Relaxed surfaces of Ra4Bi3 (I-43d)

Miller indices refer to the conventional cell with roughly a = 10.9 Å. A slab's termination, or an adsorbate's site, needn't be the most stable one. Unless it was free, the lattice is the bulk crystal's, which may come from another functional.

A (100) slab (12 Bi and 16 Ra atoms), relaxed in r2SCAN+rVV10 with the first 11 atoms held:
28
Lattice="10.8952 0 0 0 10.8952 0 0 0 26.8152" pbc="T T F"
Ra 10.095 6.248 11.807
Ra 0.801 10.095 11.807
Bi 2.724 6.809 12.607
Bi 8.171 9.533 12.607
Ra 6.248 6.248 13.408
Ra 4.647 10.095 13.408
Bi 5.448 2.724 13.969
Ra 8.972 1.923 14.53
Ra 1.923 3.524 14.53
Bi 1.362 0 15.331
Bi 9.533 5.448 15.331
Ra 9.707 4.531 8.13
Bi 0.092 7.751 8.676
Ra 3.541 7.535 9.199
Ra 7.618 8.793 9.166
Bi 6.605 5.383 9.703
Bi 4.503 10.859 9.826
Ra 3.519 3.412 10.698
Ra 7.319 1.967 10.906
Bi 10.859 2.743 11.121
Ra 1.979 7.334 16.152
Ra 8.865 9.001 16.152
Bi 5.417 8.147 16.523
Ra 4.417 0.805 17.236
Ra 6.493 4.64 17.261
Bi 7.863 1.199 17.941
Bi 3.032 4.252 17.944
Ra 0.032 2.659 18.155

A (321) slab (24 Bi and 32 Ra atoms), relaxed in r2SCAN+rVV10 with the first 27 atoms held:
56
Lattice="9.4355 0 0 -3.1452 23.5363 0 0 0 29.2791" pbc="T T F"
Ra -0.462 13.844 12.328
Bi 7.077 10.717 12.392
Ra -0.462 4.796 12.583
Ra 2.959 0.841 12.756
Ra 7.677 0.841 12.756
Bi 5.504 15.551 12.756
Bi -2.359 21.435 12.756
Bi 0.786 17.442 13.12
Ra 5.828 7.418 13.356
Ra 4.256 19.186 13.356
Bi 5.504 3.572 13.848
Ra 1.11 9.641 13.784
Ra 4.256 12.362 14.039
Bi 2.359 22.065 14.576
Ra 2.683 5.438 15.24
Bi 0.786 2.312 15.304
Ra -0.462 19.927 15.495
Bi -0.786 7.145 15.668
Bi 0.786 13.029 15.668
Ra -1.759 15.971 15.668
Ra 2.959 15.971 15.668
Bi 3.931 9.036 16.032
Ra 7.401 10.78 16.268
Ra 5.828 22.548 16.268
Ra 4.256 1.235 16.696
Bi 5.504 18.703 16.76
Ra 7.401 3.956 16.951
Ra 7.65 3.339 8.338
Ra 5.633 22.354 9.444
Bi 4.101 19.13 9.673
Bi 5.584 0.743 9.827
Bi 6.782 6.452 9.816
Ra -0.17 9.074 9.972
Ra 4.564 9.469 10.042
Bi 0.793 2.147 10.238
Ra 3.962 4.167 10.459
Ra 2.93 15.798 10.484
Bi 2.132 11.99 10.788
Ra -2.124 18.076 11.043
Ra 1.299 20.938 11.176
Bi 2.364 7.081 11.704
Bi 5.467 13.737 17.357
Ra 2.821 11.577 18.233
Bi 0.557 17.41 18.183
Ra 2.575 20.616 18.21
Bi 3.96 4.567 18.575
Bi -0.689 22.293 18.554
Ra 1.363 7.289 18.682
Ra 6.335 7.557 18.673
Bi 7.13 0.514 18.925
Ra -0.788 13.934 18.994
Ra 1.016 2.155 19.184
Bi -0.408 10.35 19.48
Ra -2.03 19.261 19.642
Bi 8.501 5.05 20.248
Ra 5.848 2.963 21.047

A (211) slab (18 Bi and 24 Ra atoms), relaxed in r2SCAN+rVV10 with the first 18 atoms held:
42
Lattice="9.4355 0 0 0 15.4081 0 0 0 29.0007" pbc="T T F"
Ra 4.256 0 12.145
Ra 8.973 7.704 12.145
Ra 5.828 10.424 12.408
Ra 1.11 12.688 12.408
Ra 2.959 3.852 13.062
Ra 7.677 3.852 13.062
Bi 0.786 0.963 13.618
Bi 5.504 6.741 13.618
Ra 2.683 8.836 14.632
Ra 7.401 14.276 14.632
Bi 8.649 10.593 14.73
Bi 3.931 12.519 14.73
Bi 5.504 1.926 15.286
Bi 0.786 5.778 15.286
Ra 2.683 0 16.593
Ra 7.401 7.704 16.593
Ra 8.973 2.72 16.856
Ra 4.256 4.984 16.856
Ra 2.97 2.28 8.251
Ra 7.688 5.424 8.251
Ra 9.274 11.357 8.794
Ra 4.556 11.755 8.794
Bi 6.819 8.76 9.094
Bi 2.101 14.353 9.094
Ra 8.756 0.99 10.232
Bi 5.649 3.179 10.168
Bi 0.931 4.526 10.168
Ra 4.038 6.714 10.232
Bi 2.354 9.753 10.88
Bi 7.072 13.359 10.88
Ra 1.393 11.453 17.824
Ra 6.11 11.659 17.824
Bi 3.896 8.549 18.066
Bi 8.614 14.564 18.066
Ra 5.736 1.334 19.143
Ra 1.018 6.37 19.143
Bi 2.429 2.913 19.176
Bi 7.147 4.791 19.176
Bi 8.486 9.387 19.652
Bi 3.768 13.725 19.652
Ra 1.068 0.15 20.832
Ra 5.786 7.554 20.832

A (310) slab (18 Bi and 24 Ra atoms), relaxed in r2SCAN+rVV10 with the first 14 atoms held:
42
Lattice="10.8952 0 0 -5.4476 17.2268 0 0 0 25.3191" pbc="T T F"
Ra -1.923 16.214 11.405
Bi 4.086 11.197 11.76
Ra -1.923 6.181 12.115
Bi 2.724 2.153 13.052
Bi 5.448 6.46 13.052
Ra 0.801 12.769 13.128
Ra 10.095 1.216 13.332
Ra 7.371 9.83 13.332
Bi 1.362 16.365 13.483
Ra 1.923 5.674 13.634
Ra 4.647 14.288 13.634
Ra 6.248 2.735 13.838
Bi 0 9.044 13.914
Bi -2.724 13.351 13.914
Ra -1.562 5.953 8.086
Bi 4.23 1.066 8.535
Ra 3.463 13.145 8.949
Ra 0.901 2.216 9.606
Bi 8.078 8.879 9.63
Bi 0.094 13.527 9.655
Bi 1.498 6.056 9.831
Ra 1.909 16.958 9.875
Ra 4.652 8.178 10.107
Ra -3.347 12.523 10.224
Bi 8.256 3.187 10.271
Bi 5.442 15.833 10.273
Ra 4.619 4.028 10.361
Ra 0.591 9.631 10.389
Ra 3.495 9.427 15.224
Bi 9.372 4.198 15.296
Ra -1.82 16.563 15.41
Bi 2.47 12.841 16.425
Bi -5.19 16.579 16.45
Ra -0.892 11.46 16.488
Ra 5.971 5.778 16.676
Ra 1.568 2.822 16.91
Ra -0.848 7.25 16.928
Bi 6.998 9.434 16.989
Ra 2.267 16.517 17.006
Bi 2.523 6.364 17.14
Bi 5.192 2.087 17.213
Ra 5.894 12.967 17.289

A (211) slab (18 Bi and 24 Ra atoms), relaxed in r2SCAN+rVV10 with the first 16 atoms held:
42
Lattice="9.4355 0 0 0 15.4081 0 0 0 29.2638" pbc="T T F"
Ra 5.828 10.424 12.408
Ra 1.11 12.688 12.408
Ra 2.959 3.852 13.062
Ra 7.677 3.852 13.062
Bi 0.786 0.963 13.618
Bi 5.504 6.741 13.618
Ra 2.683 8.836 14.632
Ra 7.401 14.276 14.632
Bi 8.649 10.593 14.73
Bi 3.931 12.519 14.73
Bi 5.504 1.926 15.286
Bi 0.786 5.778 15.286
Ra 2.683 0 16.593
Ra 7.401 7.704 16.593
Ra 8.973 2.72 16.856
Ra 4.256 4.984 16.856
Ra 7.71 5.377 8.138
Ra 9.286 11.21 8.725
Ra 4.628 11.626 8.711
Bi 6.786 8.677 9.076
Bi 2.089 14.049 9.112
Ra 8.998 1.053 10.098
Bi 5.665 3.202 10.133
Ra 4.002 6.616 10.182
Bi 0.809 4.627 10.323
Bi 7.167 13.357 10.782
Bi 2.387 9.722 10.865
Ra 4.305 0.075 11.773
Ra 8.951 7.694 12.049
Ra 1.281 11.631 17.434
Ra 6.127 11.677 17.925
Bi 8.553 14.593 18.035
Bi 3.904 8.604 18.313
Ra 5.673 1.244 19.141
Bi 2.444 2.902 19.128
Ra 1.024 6.3 19.082
Bi 7.148 4.683 19.163
Bi 8.743 9.534 19.742
Bi 3.602 13.532 19.788
Ra 0.996 0.211 20.768
Ra 6.146 7.477 20.833
Ra 2.474 10.444 21.049

A (431) slab (30 Bi and 40 Ra atoms), relaxed in r2SCAN+rVV10 with the first 36 atoms held:
70
Lattice="9.4355 0 0 3.1452 32.0746 0 0 0 29.2419" pbc="T T F"
Ra 7.401 16.689 12.233
Bi 7.077 24.519 12.28
Bi 3.931 28.528 12.28
Ra 6.104 31.458 12.547
Ra 10.822 31.458 12.547
Ra 8.973 3.338 12.735
Ra 10.546 19.376 12.735
Ra 10.546 26.234 12.674
Bi 7.077 9.252 13.082
Ra 8.973 12.372 13.302
Ra 5.828 5.879 13.742
Bi 5.504 2.005 13.883
Bi 5.504 14.033 13.883
Bi 8.649 28.99 14.15
Ra 1.11 8.054 14.37
Bi 10.222 15.883 14.417
Bi 7.077 19.892 14.417
Ra 4.532 22.822 14.684
Ra 9.249 22.822 14.684
Ra 4.256 17.598 14.811
Ra 4.256 10.74 14.872
Ra 5.828 26.777 14.872
Bi 0.786 0.617 15.218
Ra 2.683 3.736 15.439
Ra 12.118 29.318 15.879
Bi 8.649 5.397 16.02
Bi 11.794 25.444 16.02
Bi 2.359 20.355 16.287
Ra 7.401 31.493 16.507
Bi 3.931 7.248 16.554
Bi 10.222 11.257 16.554
Ra 2.959 14.187 16.821
Ra 7.677 14.187 16.821
Ra 7.401 8.963 16.947
Ra 7.401 2.105 17.008
Ra 8.973 18.142 17.008
Ra 7.663 2.29 8.368
Bi 10.407 26.518 9.012
Ra 11.929 29.756 9.057
Ra 9.154 23.145 9.587
Bi 8.747 31.635 9.612
Bi 8.347 19.489 9.926
Bi 6.79 5.238 10.141
Bi 0.793 0.915 10.162
Ra 4.193 25.373 10.268
Ra 9.268 7.829 10.523
Ra 3.969 2.904 10.57
Ra 4.564 8.21 10.624
Ra 7.608 28.196 10.66
Bi 4.048 17.638 11.166
Ra 5.456 20.92 11.253
Bi 2.116 10.624 11.605
Ra 2.905 14.332 11.633
Bi 2.353 22.775 11.837
Bi 2.364 5.695 12.077
Bi 6.85 24.043 17.329
Ra 8.86 27.228 17.639
Ra 5.468 20.599 17.93
Bi 5.745 16.997 18.039
Bi 5.592 28.877 18.14
Bi 5.448 11.773 18.161
Bi 3.841 2.495 18.674
Bi 10.257 30.575 18.656
Ra 6.038 5.289 18.857
Ra 2.833 9.737 18.882
Ra 4.259 25.762 18.939
Ra 1.36 5.094 18.978
Ra 0.946 0.103 19.098
Bi 8.421 3.028 20.43
Ra 5.851 0.768 20.98

A (332) slab (30 Bi and 40 Ra atoms), relaxed in r2SCAN+rVV10 with the first 28 atoms held:
70
Lattice="15.4081 0 0 0 18.0676 0 0 0 29.241" pbc="T T F"
Ra 8.836 1.74 12.606
Ra 6.572 10.773 12.606
Bi 14.445 8.623 12.657
Bi 0.963 17.657 12.657
Ra 11.556 6.134 13.426
Ra 3.852 15.168 13.426
Ra 4.984 4.203 13.767
Ra 10.424 13.237 13.767
Bi 5.778 0.411 14.109
Bi 9.63 9.444 14.109
Ra 0 2.705 14.312
Ra 0 11.739 14.312
Bi 4.815 7.802 14.399
Bi 10.593 16.836 14.399
Ra 1.132 6.667 14.929
Ra 14.276 15.701 14.929
Bi 8.667 4.517 14.98
Bi 6.741 13.551 14.98
Ra 11.556 2.028 15.749
Ra 3.852 11.062 15.749
Ra 2.72 0.097 16.09
Ra 12.688 9.131 16.09
Bi 13.482 5.338 16.431
Bi 1.926 14.372 16.431
Ra 7.704 7.633 16.635
Ra 7.704 16.666 16.635
Bi 2.889 3.696 16.722
Bi 12.519 12.729 16.722
Ra 6.788 0.33 8.198
Ra 8.62 9.364 8.198
Ra 4.305 5.478 8.895
Ra 11.104 14.512 8.895
Ra 10.264 3.488 9.19
Ra 5.144 12.522 9.19
Bi 5.487 8.758 9.434
Bi 9.921 17.792 9.434
Bi 10.806 7.026 9.71
Bi 4.602 16.06 9.71
Bi 6.728 3.377 10.155
Bi 8.68 12.411 10.155
Ra 14.249 5.752 10.452
Ra 1.159 14.786 10.452
Ra 3.678 1.221 11.182
Ra 11.731 10.255 11.182
Bi 2.089 4.751 11.584
Ra 2.608 8.567 11.566
Bi 13.319 13.785 11.584
Ra 12.801 17.601 11.566
Ra 7.707 6.75 11.862
Ra 7.701 15.783 11.862
Bi 12.418 3.015 12.061
Bi 2.99 12.049 12.061
Bi 14.492 0.358 17.224
Bi 0.916 9.392 17.224
Ra 6.549 2.736 17.513
Ra 8.859 11.77 17.513
Ra 3.831 7.203 18.018
Ra 11.577 16.237 18.018
Ra 10.469 4.852 18.383
Ra 4.94 13.886 18.383
Bi 9.762 1.305 18.68
Ra 15.399 3.404 18.655
Bi 5.646 10.338 18.68
Ra 0.009 12.438 18.655
Bi 9.666 8.103 19.64
Bi 5.742 17.137 19.64
Bi 7.325 6.014 19.892
Bi 8.083 15.047 19.892
Ra 8.436 0.069 21.496
Ra 6.972 9.103 21.496

A (510) slab (30 Bi and 40 Ra atoms), relaxed in r2SCAN+rVV10 with the first 27 atoms held:
70
Lattice="10.8952 0 0 -5.4476 27.7774 0 0 0 26.6036" pbc="T T F"
Bi 5.448 4.006 11.526
Bi 2.724 24.839 11.526
Ra 7.371 0.628 11.667
Ra -0.801 23.944 11.919
Ra 3.524 11.626 12.233
Ra -4.647 25.514 12.233
Bi -4.086 21.901 12.327
Ra 8.972 4.4 12.421
Ra 6.248 18.289 12.421
Ra -0.801 19.858 12.735
Ra 1.923 15.397 12.988
Bi 0 12.019 13.129
Bi 2.724 18.963 13.129
Bi -1.362 27.243 13.396
Bi 8.171 7.746 13.663
Bi 5.448 14.69 13.663
Ra 7.371 11.312 13.803
Ra 4.647 6.851 14.056
Ra 0.801 8.421 14.37
Ra 3.524 22.309 14.37
Bi 1.362 4.808 14.464
Ra 0.801 1.195 14.558
Ra -1.923 15.083 14.558
Ra 4.647 2.765 14.872
Ra 1.923 26.081 15.125
Bi 8.171 1.87 15.265
Bi 0 22.703 15.265
Ra 0.291 24.452 8.035
Bi 6.59 0.071 8.086
Ra 3.863 10.884 8.29
Ra 7.929 3.259 8.478
Ra 4.494 26.547 8.609
Ra -3.219 21.2 8.878
Bi 5.141 18.482 8.995
Bi -3.103 24.938 8.985
Bi 9.631 6.154 9.237
Ra 1.591 17.681 9.357
Bi 0.233 21.136 9.411
Bi 2.561 13.954 9.472
Ra 3.441 0.65 9.993
Bi 6.92 11.273 10.022
Ra -0.882 13.412 9.974
Ra 5.962 14.946 10.011
Ra 6.362 7.519 10.349
Ra 3.61 21.457 10.42
Bi -0.108 1.604 10.645
Ra -0.778 9.298 10.695
Ra 1.919 4.9 10.756
Bi 2.809 8.407 10.817
Bi -1.516 16.646 11.178
Bi 3.947 10.043 15.655
Bi 5.384 25.326 15.942
Ra 4.622 17.381 16.042
Bi -2.675 18.344 16.014
Ra -3.495 21.902 15.964
Ra 9.101 5.206 16.435
Ra 0.916 19.297 16.545
Ra -2.179 26.164 16.669
Ra 0.507 11.776 16.779
Ra 4.552 13.306 16.831
Bi 1.438 15.479 16.778
Bi 5.703 5.694 17.248
Bi 8 12.769 17.32
Ra 7.137 9.076 17.42
Bi 4.31 20.581 17.43
Bi 2.22 1.805 17.767
Bi -0.227 8.204 17.813
Ra 2.307 5.472 17.958
Ra 9.965 0.316 18.108
Ra -1.614 15.829 18.519

A (310) slab (18 Bi and 24 Ra atoms), relaxed in r2SCAN+rVV10 with the first 16 atoms held:
42
Lattice="10.8952 0 0 -5.4476 17.2268 0 0 0 25.901" pbc="T T F"
Ra 8.972 5.878 11.05
Bi 4.086 0.861 11.405
Ra 3.524 13.071 11.76
Bi -2.724 9.044 12.697
Bi 0 13.351 12.697
Ra 0.801 2.433 12.773
Ra 4.647 8.107 12.977
Ra 1.923 16.721 12.977
Bi 1.362 6.029 13.128
Ra 4.647 3.952 13.279
Ra -3.524 12.565 13.279
Ra 0.801 9.626 13.483
Bi 8.171 3.015 13.559
Bi 5.448 15.935 13.559
Ra -1.923 16.214 14.496
Bi 4.086 11.197 14.851
Bi -1.364 7.911 8.183
Ra 3.488 2.84 8.598
Ra 6.232 9.286 9.226
Bi 0.124 3.212 9.307
Ra 1.852 6.602 9.493
Bi 2.631 15.986 9.482
Bi -3.808 12.98 9.68
Ra -0.713 15.076 9.685
Ra 7.552 2.286 9.883
Bi 5.419 5.572 9.952
Ra -0.745 10.87 9.981
Ra -4.839 16.505 10.007
Bi 2.773 9.891 10.333
Ra -1.965 6.244 15.056
Bi 2.608 2.15 15.976
Ra 10.044 1.106 16.099
Ra 0.632 12.78 16.258
Bi 5.518 6.456 16.36
Ra 7.599 9.781 16.368
Ra 2.074 5.544 16.59
Ra 4.75 14.191 16.571
Bi 1.645 16.311 16.647
Bi -2.785 13.306 16.759
Ra 5.954 2.572 16.911
Bi 0.143 8.702 16.965
Ra 3.51 9.22 17.647

A (210) slab (30 Bi and 40 Ra atoms), relaxed in r2SCAN+rVV10:
70
Lattice="10.8952 0 0 0 24.3624 0 0 0 27.813" pbc="T T F"
Ra 0.1 2.005 7.82
Ra 8.281 22.721 8.169
Ra 3.518 12.104 8.819
Bi 1.456 5.05 8.864
Bi 0.826 22.986 8.865
Bi 7.761 1.661 9.022
Ra 4.373 2.792 8.965
Bi 9.812 17.367 9.238
Ra 4.566 6.945 9.335
Bi 7.864 7.963 9.296
Ra 3.887 21.52 9.511
Bi 0.201 12.426 9.723
Ra 0.421 8.448 9.762
Ra 7.592 11.415 10.148
Ra 2.003 15.749 10.438
Bi 5.493 14.545 10.568
Ra 6.536 18.088 10.711
Ra 8.646 4.721 10.83
Bi 2.496 0.329 10.904
Bi 4.016 9.743 11.301
Bi 6.979 21.808 11.266
Ra 10.404 20.068 11.384
Bi 3.004 18.925 11.722
Ra 9.051 14.819 11.823
Ra 9.927 24.109 11.867
Bi 5.145 4.655 12.086
Ra 6.073 0.98 12.304
Ra 1.588 3.936 12.277
Ra 7.308 8.191 12.978
Bi 10.808 7.248 13.15
Ra 0.792 11.14 13.052
Ra 4.688 12.556 13.569
Bi 8.184 11.588 13.838
Ra 3.359 21.847 13.757
Bi 9.235 2.436 13.907
Bi 1.451 14.617 13.907
Bi 8.184 17.647 13.975
Ra 3.359 7.388 14.056
Ra 4.688 16.679 14.244
Bi 10.808 21.987 14.663
Ra 0.792 18.094 14.761
Ra 7.308 21.044 14.835
Ra 1.588 0.936 15.536
Ra 6.073 3.892 15.509
Bi 5.145 0.218 15.727
Ra 9.927 5.126 15.946
Ra 9.051 14.416 15.99
Bi 3.004 10.31 16.091
Ra 10.404 9.166 16.429
Bi 6.979 7.427 16.547
Bi 4.016 19.492 16.512
Bi 2.496 4.544 16.909
Ra 8.646 0.151 16.983
Ra 6.536 11.147 17.102
Bi 5.493 14.689 17.245
Ra 2.003 13.486 17.375
Ra 7.592 17.82 17.665
Bi 0.201 16.809 18.09
Ra 0.421 20.787 18.051
Ra 3.887 7.714 18.302
Bi 7.864 21.272 18.517
Ra 4.566 22.29 18.478
Bi 9.812 11.868 18.575
Ra 4.373 2.08 18.848
Bi 7.761 3.212 18.791
Bi 0.826 6.249 18.948
Bi 1.456 24.185 18.949
Ra 3.518 17.131 18.994
Ra 8.281 6.514 19.644
Ra 0.1 2.867 19.993

A (210) slab (48 Bi and 64 Ra atoms), relaxed in r2SCAN+rVV10:
112
Lattice="10.8952 0 0 0 24.3624 0 0 0 35.1217" pbc="T T F"
Ra 0.165 2.035 7.831
Ra 8.335 22.713 8.159
Bi 1.513 5.071 8.942
Ra 3.523 12.06 8.899
Bi 0.865 23.023 8.868
Bi 7.805 1.658 8.968
Ra 4.415 2.824 8.957
Ra 4.614 6.985 9.339
Bi 7.945 7.958 9.25
Bi 9.83 17.341 9.267
Ra 3.927 21.546 9.437
Bi 0.188 12.375 9.779
Ra 0.493 8.454 9.875
Ra 7.567 11.37 10.243
Ra 1.99 15.691 10.423
Bi 5.482 14.512 10.642
Ra 6.533 18.081 10.637
Ra 8.77 4.717 10.787
Bi 2.55 0.341 10.907
Bi 7 21.791 11.256
Bi 4.01 9.723 11.403
Ra 10.394 20.083 11.389
Bi 2.981 18.899 11.58
Ra 9.044 14.773 11.837
Ra 9.96 24.177 11.836
Bi 5.263 4.678 11.989
Ra 6.114 0.963 12.226
Ra 1.694 4.034 12.492
Ra 7.312 8.098 12.935
Ra 0.78 11.103 13.157
Bi 10.818 7.292 13.259
Ra 3.459 21.799 13.637
Ra 4.645 12.541 13.702
Bi 9.347 2.574 13.853
Bi 8.148 11.543 13.909
Bi 1.408 14.633 13.883
Bi 8.224 17.665 13.89
Ra 4.713 16.685 14.105
Ra 3.423 7.431 14.253
Bi 10.872 21.974 14.561
Ra 0.823 18.104 14.789
Ra 7.355 21.041 14.907
Ra 1.811 0.913 15.35
Ra 6.109 3.772 15.433
Bi 5.321 -0.002 15.616
Ra 8.974 14.447 15.983
Ra 9.981 5.247 16.192
Bi 2.589 4.287 16.314
Bi 4.1 19.48 16.344
Bi 6.687 7.273 16.374
Bi 2.684 10.325 16.363
Ra 10.061 9.369 16.539
Ra 8.83 0.193 16.674
Bi 5.468 14.608 16.958
Ra 6.197 10.808 17.18
Ra 1.955 13.757 17.397
Ra 7.403 17.914 17.725
Ra 0.75 20.863 17.942
Bi 0.021 17.063 18.163
Ra 3.383 7.116 18.448
Ra 4.613 22.302 18.583
Bi 1.239 0.035 18.748
Bi 8.036 3.021 18.807
Bi 9.548 12.191 18.777
Bi 8.132 21.346 18.759
Ra 4.533 2.061 18.93
Ra 3.526 17.224 19.139
Bi 10.769 7.311 19.506
Ra 0.662 3.537 19.689
Ra 7.259 6.396 19.771
Ra 1.907 10.63 20.214
Ra 6.271 13.567 20.333
Bi 5.425 9.697 20.561
Ra 8.87 24.24 20.868
Ra 10.161 14.986 21.017
Bi 2.776 14.006 21.232
Bi 6.856 17.038 21.238
Bi 2.701 20.128 21.212
Bi 3.9 4.735 21.269
Ra 10.093 19.131 21.42
Ra 8.907 9.872 21.484
Bi 5.37 0.017 21.863
Ra 6.228 20.568 21.965
Ra 1.864 23.573 22.186
Ra 7.142 3.275 22.63
Ra 0.666 6.346 22.896
Bi 10.711 2.631 23.133
Ra 4.512 7.494 23.286
Ra 3.596 16.898 23.285
Bi 8.429 12.772 23.542
Ra 4.946 11.588 23.733
Bi 9.457 21.948 23.719
Bi 1.552 9.88 23.866
Bi 7.998 6.968 24.215
Ra 3.322 2.591 24.335
Ra 1.085 13.59 24.485
Bi 0.035 17.159 24.479
Ra 7.438 15.98 24.698
Ra 2.12 20.301 24.878
Ra 5.941 23.217 25.247
Bi 5.635 19.296 25.343
Ra 9.374 10.125 25.685
Ra 10.061 0.323 25.782
Bi 4.383 14.33 25.855
Bi 2.497 23.713 25.871
Bi 6.96 2.238 26.179
Ra 9.863 4.485 26.165
Bi 2.358 5.651 26.154
Ra 8.971 19.612 26.222
Bi 6.313 8.648 26.253
Ra 2.887 8.958 26.962
Ra 5.613 5.274 27.291

A (510) slab (30 Bi and 40 Ra atoms), relaxed in r2SCAN+rVV10 with the first 26 atoms held:
70
Lattice="10.8952 0 0 -5.4476 27.7774 0 0 0 26.2896" pbc="T T F"
Bi -1.362 16.56 11.259
Bi 5.448 4.006 11.526
Bi 2.724 24.839 11.526
Ra 7.371 0.628 11.667
Ra -0.801 23.944 11.919
Ra 3.524 11.626 12.233
Ra -4.647 25.514 12.233
Bi -4.086 21.901 12.327
Ra 8.972 4.4 12.421
Ra 6.248 18.289 12.421
Ra -0.801 19.858 12.735
Ra 1.923 15.397 12.988
Bi 0 12.019 13.129
Bi 2.724 18.963 13.129
Bi -1.362 27.243 13.396
Bi 8.171 7.746 13.663
Bi 5.448 14.69 13.663
Ra 7.371 11.312 13.803
Ra 4.647 6.851 14.056
Ra 0.801 8.421 14.37
Ra 3.524 22.309 14.37
Bi 1.362 4.808 14.464
Ra 0.801 1.195 14.558
Ra -1.923 15.083 14.558
Ra 4.647 2.765 14.872
Ra 1.923 26.081 15.125
Bi 6.636 0.123 8.079
Ra 0.398 24.5 8.083
Ra -1.999 18.079 8.214
Ra 3.91 10.874 8.279
Ra 7.973 3.282 8.476
Ra 4.553 26.637 8.63
Bi 5.524 18.646 8.835
Ra -3.433 21.843 8.864
Bi -2.936 25.305 8.994
Bi 9.651 6.165 9.227
Bi 0.044 20.928 9.163
Bi 2.632 13.964 9.42
Ra 2.116 17.635 9.546
Ra 3.5 0.837 10.044
Bi 6.976 11.26 9.984
Ra -0.791 13.356 9.972
Ra 6.021 14.85 10.077
Ra 6.381 7.512 10.352
Ra 3.481 21.392 10.441
Bi -0.101 1.649 10.69
Ra -0.775 9.276 10.724
Ra 1.922 4.94 10.758
Bi 2.825 8.425 10.809
Bi 8.183 1.776 15.383
Bi -0.025 22.873 15.526
Bi -2.697 18.489 15.599
Bi 3.933 10.057 15.669
Bi 5.407 25.354 15.929
Ra -3.562 21.953 15.993
Ra 4.694 17.483 16.065
Ra 9.182 5.116 16.491
Bi 1.602 15.414 16.611
Ra 0.785 19.161 16.608
Ra -2.152 26.188 16.682
Ra 0.591 11.802 16.802
Ra 4.664 13.317 16.884
Bi 5.766 5.557 17.216
Bi 8.044 12.458 17.164
Ra 7.085 8.949 17.355
Bi 4.1 20.684 17.451
Bi 2.163 1.953 17.74
Bi -0.243 8.221 17.796
Ra 2.377 5.609 17.955
Ra 9.992 0.271 18.169

A (321) slab (24 Bi and 32 Ra atoms), relaxed in r2SCAN+rVV10 with the first 24 atoms held:
56
Lattice="9.4355 0 0 -3.1452 23.5363 0 0 0 27.0312" pbc="T T F"
Ra 5.828 22.25 11.536
Bi 3.931 19.123 11.6
Ra 5.828 13.202 11.792
Bi 5.504 0.42 11.964
Bi 7.077 6.304 11.964
Ra -0.186 9.246 11.964
Ra 4.532 9.246 11.964
Bi 0.786 2.312 12.328
Ra 4.256 4.055 12.564
Ra 2.683 15.823 12.564
Ra -2.035 18.047 12.992
Bi 2.359 11.978 13.056
Ra 1.11 20.768 13.248
Bi 2.359 6.935 13.784
Ra -0.462 13.844 14.448
Bi 7.077 10.717 14.512
Ra -0.462 4.796 14.703
Ra 2.959 0.841 14.876
Ra 7.677 0.841 14.876
Bi 5.504 15.551 14.876
Bi -2.359 21.435 14.876
Bi 0.786 17.442 15.24
Ra 5.828 7.418 15.476
Ra 4.256 19.186 15.476
Bi -2.869 21.624 8.066
Ra 5.514 7.315 8.554
Bi 4.119 4.037 8.87
Ra 6.165 17.731 9.046
Ra 1.39 17.468 9.071
Bi 2.305 9.015 9.182
Bi 3.861 14.979 9.166
Ra 2.851 21.57 9.19
Bi 7.024 10.564 9.467
Ra 1.131 12.531 9.546
Ra 2.657 0.871 9.639
Bi -0.703 20.465 9.897
Ra 7.311 2.934 10.168
Ra 1.25 5.742 10.427
Bi -0.77 15.458 10.894
Ra 1.203 9.709 15.821
Ra 4.225 12.338 16.008
Bi 5.483 3.619 16.226
Bi 2.277 22.189 16.736
Ra 2.649 5.781 17.421
Ra -0.399 19.94 17.425
Bi 0.823 2.124 17.641
Bi -0.628 7.181 17.631
Ra -1.669 15.88 17.658
Ra 3.037 16.04 17.689
Bi 0.832 13.058 17.777
Bi 4.138 9.26 18.012
Ra 5.54 22.18 18.219
Ra 7.552 10.417 18.334
Ra 4.151 1.362 18.625
Bi 5.784 18.598 18.736
Ra 7.747 4.242 18.913

A (332) slab (30 Bi and 40 Ra atoms), relaxed in r2SCAN+rVV10 with the first 26 atoms held:
70
Lattice="15.4081 0 0 0 18.0676 0 0 0 27.0046" pbc="T T F"
Ra 2.72 8.31 11.444
Ra 12.688 17.344 11.444
Bi 1.926 4.517 11.786
Bi 13.482 13.551 11.786
Ra 7.704 6.811 11.99
Ra 7.704 15.845 11.99
Bi 12.519 2.874 12.076
Bi 2.889 11.908 12.076
Ra 8.836 1.74 12.606
Ra 6.572 10.773 12.606
Bi 14.445 8.623 12.657
Bi 0.963 17.657 12.657
Ra 11.556 6.134 13.426
Ra 3.852 15.168 13.426
Ra 4.984 4.203 13.767
Ra 10.424 13.237 13.767
Bi 5.778 0.411 14.109
Bi 9.63 9.444 14.109
Ra 0 2.705 14.312
Ra 0 11.739 14.312
Bi 4.815 7.802 14.399
Bi 10.593 16.836 14.399
Ra 1.132 6.667 14.929
Ra 14.276 15.701 14.929
Bi 8.667 4.517 14.98
Bi 6.741 13.551 14.98
Bi 12.404 0.029 7.925
Bi 3.004 9.063 7.925
Ra 6.7 0.332 8.052
Ra 8.708 9.365 8.052
Ra 4.155 5.442 8.86
Ra 11.253 14.475 8.86
Ra 10.437 3.311 9.098
Ra 4.971 12.345 9.098
Bi 5.635 8.631 9.476
Bi 9.773 17.665 9.476
Bi 10.734 6.975 9.697
Bi 4.674 16.009 9.697
Ra 15.242 1.867 10.046
Ra 0.166 10.901 10.046
Bi 6.745 3.347 10.075
Bi 8.663 12.381 10.075
Ra 14.218 6.029 10.343
Ra 1.19 15.063 10.343
Ra 3.916 1.131 11.278
Ra 11.492 10.164 11.278
Ra 11.484 2.038 15.733
Ra 3.924 11.072 15.733
Ra 7.633 7.638 16.236
Ra 7.775 16.672 16.236
Ra 2.605 0.01 16.409
Ra 12.803 9.044 16.409
Bi 13.242 5.337 16.569
Bi 2.166 14.37 16.569
Bi 2.892 3.837 16.803
Bi 12.516 12.871 16.803
Bi 14.43 0.419 17.22
Ra 6.322 2.503 17.196
Bi 0.978 9.453 17.22
Ra 9.086 11.537 17.196
Ra 3.75 7.339 18.018
Ra 11.658 16.373 18.018
Ra 10.105 5.09 18.315
Ra 5.303 14.124 18.315
Bi 9.267 1.045 18.733
Ra 15.324 3.462 18.668
Bi 6.141 10.079 18.733
Ra 0.084 12.496 18.668
Bi 8.72 8.62 19.476
Bi 6.688 17.654 19.476
